Relaxed structures: SrRhAs

In SrRhAs, every Sr atom was replaced by Na or Ca. Each began in the structure of SrRhAs, and the atoms and the lattice relaxed within its symmetry.

SrRhAs (P213), relaxed in PBEsol (Quantum ESPRESSO):
{"group": "P2_13", "cell": {"a": 6.49}, "sites": [["As", "4a", 0.0825, 0.5825, 0.9175], ["Rh", "4a", 0.1633, 0.3367, 0.6633], ["Sr", "4a", 0.1258, 0.1258, 0.1258]]}

SrRhAs (P213), relaxed in rMS-RPBEl (VASP):
{"group": "P2_13", "cell": {"a": 6.566}, "sites": [["As", "4a", 0.0854, 0.5854, 0.9146], ["Rh", "4a", 0.1603, 0.3397, 0.6603], ["Sr", "4a", 0.126, 0.126, 0.126]]}

SrRhAs (P213), relaxed in WC (SIESTA):
{"group": "P2_13", "cell": {"a": 6.515}, "sites": [["As", "4a", 0.0803, 0.5803, 0.9197], ["Rh", "4a", 0.1652, 0.3348, 0.6652], ["Sr", "4a", 0.1253, 0.1253, 0.1253]]}

NaRhAs (P213), unstable to distortion according to a learned potential, relaxed in PBEsol (Quantum ESPRESSO):
{"group": "P2_13", "cell": {"a": 6.401}, "sites": [["As", "4a", 0.0808, 0.5808, 0.9192], ["Na", "4a", 0.1245, 0.1245, 0.1245], ["Rh", "4a", 0.1523, 0.3477, 0.6523]]}

NaRhAs (P213), unstable to distortion according to a learned potential, relaxed in WC (SIESTA):
{"group": "P2_13", "cell": {"a": 6.432}, "sites": [["As", "4a", 0.0762, 0.5762, 0.9238], ["Na", "4a", 0.1228, 0.1228, 0.1228], ["Rh", "4a", 0.1544, 0.3456, 0.6544]]}

CaRhAs (P213), relaxed in PBEsol (Quantum ESPRESSO):
{"group": "P2_13", "cell": {"a": 6.333}, "sites": [["As", "4a", 0.0703, 0.5703, 0.9297], ["Ca", "4a", 0.138, 0.138, 0.138], ["Rh", "4a", 0.1726, 0.3274, 0.6726]]}

CaRhAs (P213), relaxed in rMS-RPBEl (VASP):
{"group": "P2_13", "cell": {"a": 6.414}, "sites": [["As", "4a", 0.0752, 0.5752, 0.9248], ["Ca", "4a", 0.1343, 0.1343, 0.1343], ["Rh", "4a", 0.1671, 0.3329, 0.6671]]}

CaRhAs (P213), relaxed in WC (SIESTA):
{"group": "P2_13", "cell": {"a": 6.357}, "sites": [["As", "4a", 0.0678, 0.5678, 0.9322], ["Ca", "4a", 0.1376, 0.1376, 0.1376], ["Rh", "4a", 0.1746, 0.3254, 0.6746]]}

NaRhAs (P213), held on the lattice of SrRhAs, relaxed in r2SCAN (VASP):
{"group": "P2_13", "cell": {"a": 6.53}, "sites": [["As", "4a", 0.0912, 0.5912, 0.9088], ["Na", "4a", 0.125, 0.125, 0.125], ["Rh", "4a", 0.1463, 0.3537, 0.6463]]}

NaRhAs (P213), held on the lattice of SrRhAs, relaxed in PBEsol (Quantum ESPRESSO):
{"group": "P2_13", "cell": {"a": 6.49}, "sites": [["As", "4a", 0.0894, 0.5894, 0.9106], ["Na", "4a", 0.1238, 0.1238, 0.1238], ["Rh", "4a", 0.1484, 0.3516, 0.6484]]}

NaRhAs (P213), held on the lattice of SrRhAs, relaxed in rMS-RPBEl (VASP):
{"group": "P2_13", "cell": {"a": 6.566}, "sites": [["As", "4a", 0.0958, 0.5958, 0.9042], ["Na", "4a", 0.1213, 0.1213, 0.1213], ["Rh", "4a", 0.1466, 0.3534, 0.6466]]}

NaRhAs (P213), held on the lattice of SrRhAs, relaxed in WC (SIESTA):
{"group": "P2_13", "cell": {"a": 6.515}, "sites": [["As", "4a", 0.0845, 0.5845, 0.9155], ["Na", "4a", 0.1223, 0.1223, 0.1223], ["Rh", "4a", 0.151, 0.349, 0.651]]}
